Relaxed surfaces of EuNi2As2 (P4/nmm)

Miller indices refer to the conventional cell with roughly a = 4.2 Å, c = 9.8 Å. A slab's termination, or an adsorbate's site, needn't be the most stable one. Unless it was free, the lattice is the bulk crystal's, which may come from another functional.

A (100) slab (24 As, 12 Eu and 24 Ni atoms), relaxed in r2SCAN:
60
Lattice="8.3692 0 0 0 9.4649 0 0 0 25.9216" pbc="T T F"
As 1.051 4.731 7.428
As 5.236 4.731 7.428
Ni 3.143 3.628 7.743
Ni 7.327 3.628 7.743
Eu 3.143 7.127 7.727
Eu 7.328 7.127 7.727
As 3.142 1.181 7.774
As 7.326 1.181 7.774
Ni 1.049 0.169 8.196
Ni 5.234 0.169 8.196
As 3.142 4.74 9.749
As 7.326 4.74 9.749
Ni 1.049 5.785 9.663
Ni 5.234 5.785 9.663
Eu 1.051 2.453 9.817
Eu 5.235 2.453 9.817
Ni 3.144 9.446 9.838
Ni 7.328 9.446 9.838
As 1.05 8.173 9.945
As 5.234 8.173 9.945
As 3.139 1.244 11.914
As 7.324 1.244 11.914
Ni 3.139 3.651 11.897
Ni 7.324 3.651 11.897
As 1.047 4.77 11.879
As 5.232 4.77 11.879
Eu 3.14 7.053 11.946
Eu 7.324 7.053 11.946
Ni 1.047 9.456 11.958
Ni 5.232 9.456 11.958
Ni 3.138 0.009 13.964
Ni 7.322 0.009 13.964
Eu 1.045 2.412 13.976
Eu 5.229 2.412 13.976
As 3.137 4.695 14.043
As 7.322 4.695 14.043
Ni 1.045 5.814 14.024
Ni 5.23 5.814 14.024
As 1.045 8.221 14.007
As 5.23 8.221 14.007
As 3.135 1.292 15.977
As 7.32 1.292 15.977
Ni 1.041 0.019 16.083
Ni 5.226 0.019 16.083
Eu 3.134 7.012 16.105
Eu 7.318 7.012 16.105
As 1.043 4.724 16.173
As 5.228 4.724 16.173
Ni 3.135 3.68 16.259
Ni 7.32 3.68 16.259
Ni 3.135 9.296 17.726
Ni 7.32 9.296 17.726
As 1.043 8.284 18.147
As 5.227 8.284 18.147
Eu 1.041 2.338 18.194
Eu 5.226 2.338 18.194
Ni 1.042 5.837 18.179
Ni 5.227 5.837 18.179
As 3.134 4.734 18.493
As 7.318 4.734 18.493

A (101) slab (24 As, 12 Eu and 24 Ni atoms), relaxed in r2SCAN:
60
Lattice="8.3692 0 0 4.1846 10.3487 0 0 0 26.9424" pbc="T T F"
Eu 1.051 1.785 7.919
Eu 5.236 1.785 7.919
As 3.143 4.014 8.42
As 7.327 4.014 8.42
Ni 5.234 4.871 9.11
Ni 9.418 4.871 9.11
Ni 5.234 9.104 9.19
Ni 9.419 9.104 9.19
As 7.326 10.195 9.189
As 11.511 10.195 9.189
Ni 3.142 2.164 10.087
Ni 7.326 2.164 10.087
As 5.235 7.017 10.147
As 9.419 7.017 10.147
As 5.234 3.114 10.599
As 9.418 3.114 10.599
Ni 7.329 8.212 10.572
Ni 11.514 8.212 10.572
Eu 3.141 5.204 11.504
Eu 7.325 5.204 11.504
Eu 1.049 0.091 11.617
Eu 5.233 0.091 11.617
As 3.139 2.22 12.495
As 7.324 2.22 12.495
Ni 5.23 7.379 12.491
Ni 9.415 7.379 12.491
Ni 5.231 3.241 12.967
Ni 9.415 3.241 12.967
As 7.323 8.477 13.022
As 11.507 8.477 13.022
As 5.231 5.452 13.92
As 9.416 5.452 13.92
Ni 3.139 0.34 13.976
Ni 7.323 0.34 13.976
As 1.045 1.36 14.447
As 5.23 1.36 14.447
Ni 3.139 6.55 14.452
Ni 7.324 6.55 14.452
Eu 3.136 3.489 15.325
Eu 7.321 3.489 15.325
Eu 5.229 8.725 15.438
Eu 9.413 8.725 15.438
As 3.136 0.466 16.344
As 7.32 0.466 16.344
Ni 5.225 5.716 16.37
Ni 9.409 5.716 16.37
As 3.135 6.911 16.796
As 7.319 6.911 16.796
Ni 1.043 1.416 16.855
Ni 5.228 1.416 16.855
As 5.227 3.734 17.754
As 9.412 3.734 17.754
Ni 3.135 4.825 17.753
Ni 7.32 4.825 17.753
Ni 7.32 9.058 17.833
Ni 11.505 9.058 17.833
As 5.227 9.915 18.522
As 9.411 9.915 18.522
Eu 3.134 1.795 19.023
Eu 7.318 1.795 19.023

A (112) slab (24 As, 12 Eu and 24 Ni atoms, net moment 0.1 μB), relaxed in r2SCAN:
60
Lattice="5.918 0 0 0 11.1627 0 0 0 29.3332" pbc="T T F"
As 1.479 10.522 7.965
As 3.033 3.206 8.081
As 5.844 3.206 8.081
Ni 1.479 4.859 8.099
Eu 4.438 0.369 8.321
Eu 4.438 6.064 8.402
Ni 0.23 8.762 8.829
Ni 2.729 8.762 8.829
Ni 1.479 1.564 8.929
As 1.479 6.857 9.147
Ni 4.438 3.362 10.041
As 4.438 9.052 10.34
As 0 1.694 10.798
As 2.959 1.694 10.798
Eu 1.479 4.38 10.918
Ni 3 7.197 10.983
Ni 5.877 7.197 10.983
Eu 1.479 10.114 11.034
As 4.438 5.343 11.475
Ni 4.438 11.147 11.525
Ni 1.479 1.839 12.68
As 1.479 7.502 12.844
As 2.974 0.123 13.402
As 5.903 0.123 13.402
Eu 4.438 2.893 13.385
Ni 2.977 5.705 13.354
Ni 5.9 5.705 13.354
Eu 4.438 8.488 13.458
As 1.479 3.874 14.02
Ni 1.479 9.545 14.086
Ni 4.438 0.23 15.248
As 4.438 5.902 15.313
Eu 1.479 1.288 15.875
Eu 1.479 6.883 15.948
As 0.015 9.653 15.931
As 2.944 9.653 15.931
Ni 0.018 4.071 15.979
Ni 2.941 4.071 15.979
As 4.438 2.274 16.489
Ni 4.438 7.936 16.653
Ni 1.479 9.791 17.808
As 1.479 4.433 17.858
Eu 4.438 10.824 18.299
Ni 0.041 2.579 18.35
Ni 2.918 2.579 18.35
Eu 4.438 5.395 18.416
As 0 8.082 18.536
As 2.959 8.082 18.536
As 1.479 0.724 18.993
Ni 1.479 6.414 19.293
As 4.438 2.919 20.187
Ni 4.438 8.211 20.404
Ni 3.189 1.014 20.504
Ni 5.688 1.014 20.504
Eu 1.479 3.712 20.931
Eu 1.479 9.407 21.012
Ni 4.438 4.917 21.234
As 0.074 6.57 21.253
As 2.885 6.57 21.253
As 4.438 10.416 21.368

A (102) slab (32 As, 16 Eu and 32 Ni atoms), relaxed in r2SCAN:
80
Lattice="8.3692 0 0 0 12.6344 0 0 0 27.9067" pbc="T T F"
Ni 3.147 0.916 7.878
Ni 7.332 0.916 7.878
As 1.054 1.679 8.149
As 5.239 1.679 8.149
Eu 1.049 11.022 8.49
Eu 5.234 11.022 8.49
Ni 1.049 7.741 8.935
Ni 5.233 7.741 8.935
As 3.141 8.757 9.214
As 7.326 8.757 9.214
As 1.052 5.537 9.546
As 5.236 5.537 9.546
Eu 3.143 3.3 9.939
Eu 7.327 3.3 9.939
Ni 3.145 6.5 9.945
Ni 7.329 6.5 9.945
As 3.141 0.121 9.972
As 7.325 0.121 9.972
Ni 1.048 0.983 10.57
Ni 5.233 0.983 10.57
Ni 3.141 10.53 10.828
Ni 7.325 10.53 10.828
As 1.048 11.39 11.567
As 5.232 11.39 11.567
Eu 1.048 8.177 11.674
Eu 5.233 8.177 11.674
Ni 1.044 4.925 11.819
Ni 5.229 4.925 11.819
As 1.049 2.651 12.316
As 5.233 2.651 12.316
As 3.137 5.907 12.449
As 7.322 5.907 12.449
Eu 3.139 0.456 13.072
Eu 7.323 0.456 13.072
As 3.139 9.941 13.135
As 7.323 9.941 13.135
Ni 3.141 3.609 13.206
Ni 7.325 3.609 13.206
Ni 1.046 10.791 13.876
Ni 5.23 10.791 13.876
Ni 3.139 7.708 14.031
Ni 7.324 7.708 14.031
Ni 1.044 2.256 14.701
Ni 5.228 2.256 14.701
Eu 1.046 5.409 14.835
Eu 5.23 5.409 14.835
As 1.046 8.559 14.771
As 5.231 8.559 14.771
As 1.047 12.593 15.458
As 5.232 12.593 15.458
As 3.136 3.214 15.591
As 7.321 3.214 15.591
Ni 3.141 0.94 16.087
Ni 7.325 0.94 16.087
Eu 3.137 10.323 16.233
Eu 7.321 10.323 16.233
As 3.137 7.11 16.34
As 7.321 7.11 16.34
Ni 1.044 7.97 17.078
Ni 5.229 7.97 17.078
Ni 3.136 4.882 17.337
Ni 7.321 4.882 17.337
As 1.044 5.744 17.935
As 5.228 5.744 17.935
Eu 1.042 2.565 17.967
Eu 5.227 2.565 17.967
Ni 1.04 11.999 17.962
Ni 5.224 11.999 17.962
As 3.133 0.328 18.361
As 7.318 0.328 18.361
As 1.043 9.743 18.693
As 5.228 9.743 18.693
Ni 3.136 10.758 18.971
Ni 7.32 10.758 18.971
Eu 3.135 7.477 19.417
Eu 7.32 7.477 19.417
As 3.13 4.186 19.758
As 7.315 4.186 19.758
Ni 1.037 4.949 20.028
Ni 5.222 4.949 20.028

A (111) slab (32 As, 16 Eu and 32 Ni atoms), relaxed in r2SCAN:
80
Lattice="5.918 0 0 0 19.8332 0 0 0 26.7567" pbc="T T F"
As 0.02 3.038 7.827
As 2.979 12.955 7.827
As 1.475 9.172 8.306
As 4.434 19.089 8.306
Eu 1.501 0.33 8.406
Eu 4.46 10.246 8.406
Ni 4.501 1.522 8.763
Ni 1.542 11.438 8.763
Ni 1.428 3.835 9.445
Ni 4.387 13.752 9.445
Ni 0.227 7.721 9.627
Ni 2.721 7.731 9.625
Ni 3.186 17.637 9.627
Ni 5.68 17.647 9.625
Eu 4.428 5.042 9.744
Eu 1.47 14.958 9.744
As 2.96 2.328 10.289
As 0.001 12.245 10.289
As 0.003 2.29 10.441
As 1.482 5.945 10.383
As 2.962 12.207 10.441
As 4.441 15.862 10.383
As 4.441 8.422 10.994
As 1.482 18.339 10.994
Eu 1.475 9.61 11.421
Eu 4.434 19.527 11.421
Ni 1.509 0.871 11.551
Ni 4.468 10.788 11.551
Ni 4.403 2.874 12.131
Ni 2.975 6.783 12.084
Ni 5.911 6.782 12.093
Ni 1.444 12.791 12.131
Ni 0.016 16.7 12.084
Ni 2.952 16.698 12.093
Eu 1.482 4.021 12.676
Eu 4.441 13.938 12.676
As 4.434 5.13 12.951
As 1.475 15.047 12.951
As 0.016 1.424 13.384
As 2.943 1.429 13.372
As 2.975 11.341 13.384
As 5.902 11.345 13.372
As 1.484 7.64 13.805
As 4.443 17.557 13.805
Eu 4.436 8.749 14.081
Eu 1.477 18.666 14.081
Ni 1.514 9.896 14.625
Ni 4.473 19.812 14.625
Ni 0.007 5.988 14.664
Ni 2.943 5.987 14.672
Ni 2.966 15.905 14.664
Ni 5.902 15.903 14.672
Ni 1.45 1.982 15.205
Ni 4.409 11.899 15.205
Eu 4.443 3.16 15.336
Eu 1.484 13.077 15.336
As 1.477 4.348 15.763
As 4.436 14.264 15.763
As 2.956 0.563 16.316
As 5.914 10.48 16.316
As 4.436 6.825 16.374
As 1.477 16.741 16.374
As 5.917 0.525 16.467
As 2.958 10.442 16.467
Eu 1.489 7.728 17.013
Eu 4.448 17.645 17.013
Ni 3.197 5.039 17.131
Ni 5.691 5.049 17.13
Ni 0.238 14.956 17.131
Ni 2.732 14.966 17.13
Ni 4.49 8.935 17.312
Ni 1.531 18.851 17.312
Ni 4.376 1.332 17.994
Ni 1.417 11.248 17.994
Eu 1.458 2.524 18.351
Eu 4.417 12.44 18.351
As 4.443 3.598 18.451
As 1.484 13.514 18.451
As 5.898 9.731 18.93
As 2.939 19.648 18.93
